Relaxed structures: Cu2VN2Br

In Cu2VN2Br, every V atom was replaced by P, Nb or Ta. Each began in the structure of Cu2VN2Br, and the atoms and the lattice relaxed within its symmetry.

Cu2PN2Br (P-6m2), held on the lattice of Cu2VN2Br, relaxed in LDA (VASP):
{"group": "P-6m2", "cell": {"a": 2.935, "c": 9.209}, "sites": [["Br", "1c", "1/3", "2/3", 0], ["Cu", "2h", "1/3", "2/3", 0.2451], ["N", "2i", "2/3", "1/3", 0.3699], ["P", "1b", 0, 0, 0.5]]}
